Relaxed structures from a DFT study of HCHO adsorbed on Al-terminated θ-CuAl2(001)

They can include metastable forms and reference structures, such as a clean host or a free molecule. Learned potentials proposed many of the starting structures, and made any amorphous part.

A slab (Al64CCu24H2O), relaxed in rev-vdW-DF2 with the first 48 atoms held:
92
Lattice="12.0884 0 0 0 12.0884 0 0 0 22.5" pbc="T T F"
Al 3.979 0.957 6
Al 10.023 0.957 6
Al 0.957 2.065 6
Al 7.001 2.065 6
Al 5.088 3.979 6
Al 11.132 3.979 6
Al 2.065 5.088 6
Al 8.11 5.088 6
Al 3.979 7.001 6
Al 10.023 7.001 6
Al 0.957 8.11 6
Al 7.001 8.11 6
Al 5.088 10.023 6
Al 11.132 10.023 6
Al 2.065 11.132 6
Al 8.11 11.132 6
Cu 0 0 7.218
Cu 6.044 0 7.218
Cu 3.022 3.022 7.218
Cu 9.066 3.022 7.218
Cu 0 6.044 7.218
Cu 6.044 6.044 7.218
Cu 3.022 9.066 7.218
Cu 9.066 9.066 7.218
Al 2.065 0.957 8.435
Al 8.11 0.957 8.435
Al 5.088 2.065 8.435
Al 11.132 2.065 8.435
Al 0.957 3.979 8.435
Al 7.001 3.979 8.435
Al 3.979 5.088 8.435
Al 10.023 5.088 8.435
Al 2.065 7.001 8.435
Al 8.11 7.001 8.435
Al 5.088 8.11 8.435
Al 11.132 8.11 8.435
Al 0.957 10.023 8.435
Al 7.001 10.023 8.435
Al 3.979 11.132 8.435
Al 10.023 11.132 8.435
Cu 0 0 9.653
Cu 6.044 0 9.653
Cu 3.022 3.022 9.653
Cu 9.066 3.022 9.653
Cu 0 6.044 9.653
Cu 6.044 6.044 9.653
Cu 3.022 9.066 9.653
Cu 9.066 9.066 9.653
Al 3.976 0.935 10.822
Al 9.991 0.924 10.826
Al 0.956 2.08 10.822
Al 6.97 2.101 10.755
Al 5.088 3.99 10.825
Al 11.146 3.978 10.822
Al 2.083 5.105 10.806
Al 8.117 5.105 10.819
Al 3.985 7.007 10.845
Al 10.001 6.998 10.822
Al 0.967 8.11 10.825
Al 6.992 8.13 10.809
Al 5.108 10.014 10.809
Al 11.168 9.992 10.755
Al 2.083 11.139 10.819
Al 8.088 11.11 10.901
Cu 0.003 0.023 12.134
Cu 3.038 3.009 12.122
Cu 9.089 3.025 12.134
Cu 6.032 6.057 12.128
Cu 12.076 6.06 12.122
Cu 3.035 9.054 12.128
Cu 9.054 9.084 12.119
Cu 6.062 12.076 12.119
Al 2.147 0.892 13.091
Al 8.064 1.042 13.069
Al 5.141 2.091 13.096
Al 11.245 2.179 13.065
Al 0.998 4.019 13.136
Al 6.984 3.966 13.106
Al 3.941 5.109 13.11
Al 9.958 5.169 13.091
Al 2.087 6.962 13.11
Al 8.091 7.023 13.131
Al 5.22 8.241 13.073
Al 11.157 8.162 13.096
Al 0.943 10.005 13.106
Al 4.001 11.113 13.131
Al 10.107 11.087 13.069
Al 7.058 10.08 13.409
O 8.959 11.983 14.259
C 8.005 11.028 14.941
H 8.623 10.387 15.589
H 7.362 11.646 15.588

A slab (Al64CCu24H2O), relaxed in rev-vdW-DF2 with the first 48 atoms held:
92
Lattice="12.0884 0 0 0 12.0884 0 0 0 22.5" pbc="T T F"
Al 3.979 0.957 6
Al 10.023 0.957 6
Al 0.957 2.065 6
Al 7.001 2.065 6
Al 5.088 3.979 6
Al 11.132 3.979 6
Al 2.065 5.088 6
Al 8.11 5.088 6
Al 3.979 7.001 6
Al 10.023 7.001 6
Al 0.957 8.11 6
Al 7.001 8.11 6
Al 5.088 10.023 6
Al 11.132 10.023 6
Al 2.065 11.132 6
Al 8.11 11.132 6
Cu 0 0 7.218
Cu 6.044 0 7.218
Cu 3.022 3.022 7.218
Cu 9.066 3.022 7.218
Cu 0 6.044 7.218
Cu 6.044 6.044 7.218
Cu 3.022 9.066 7.218
Cu 9.066 9.066 7.218
Al 2.065 0.957 8.435
Al 8.11 0.957 8.435
Al 5.088 2.065 8.435
Al 11.132 2.065 8.435
Al 0.957 3.979 8.435
Al 7.001 3.979 8.435
Al 3.979 5.088 8.435
Al 10.023 5.088 8.435
Al 2.065 7.001 8.435
Al 8.11 7.001 8.435
Al 5.088 8.11 8.435
Al 11.132 8.11 8.435
Al 0.957 10.023 8.435
Al 7.001 10.023 8.435
Al 3.979 11.132 8.435
Al 10.023 11.132 8.435
Cu 0 0 9.653
Cu 6.044 0 9.653
Cu 3.022 3.022 9.653
Cu 9.066 3.022 9.653
Cu 0 6.044 9.653
Cu 6.044 6.044 9.653
Cu 3.022 9.066 9.653
Cu 9.066 9.066 9.653
Al 10.008 0.925 10.793
Al 0.979 2.065 10.826
Al 6.996 2.085 10.79
Al 11.171 3.948 10.757
Al 5.115 3.986 10.804
Al 2.061 5.089 10.826
Al 8.114 5.088 10.841
Al 3.956 6.972 10.797
Al 0.929 8.115 10.825
Al 7.02 8.1 10.814
Al 5.112 10.009 10.81
Al 11.134 10.021 10.823
Al 8.111 11.141 10.803
Al 2.085 11.155 10.805
Al 3.983 0.968 10.871
Al 9.972 6.974 10.86
Cu 12.086 0.009 12.113
Cu 6.018 0.058 12.146
Cu 9.084 2.968 12.055
Cu 6.08 6.056 12.129
Cu 3.007 9.062 12.105
Cu 9.053 9.069 12.136
Cu 3.075 3.023 12.158
Cu 12.012 6.045 12.182
Al 2.086 0.929 13.121
Al 8.116 0.952 13.123
Al 11.168 2.088 13.083
Al 5.356 2.341 13.078
Al 0.945 3.941 13.116
Al 10.069 4.909 13.137
Al 3.965 5.135 13.104
Al 2.078 6.964 13.103
Al 5.034 8.145 13.077
Al 11.2 8.231 13.078
Al 0.973 10.051 13.129
Al 6.938 10.095 13.097
Al 3.927 11.153 13.106
Al 9.989 11.188 13.107
Al 7.297 4.19 13.333
Al 7.657 7.506 13.45
O 8.682 5.088 14.369
C 8.348 6.398 14.991
H 9.263 6.777 15.475
H 7.606 6.201 15.78
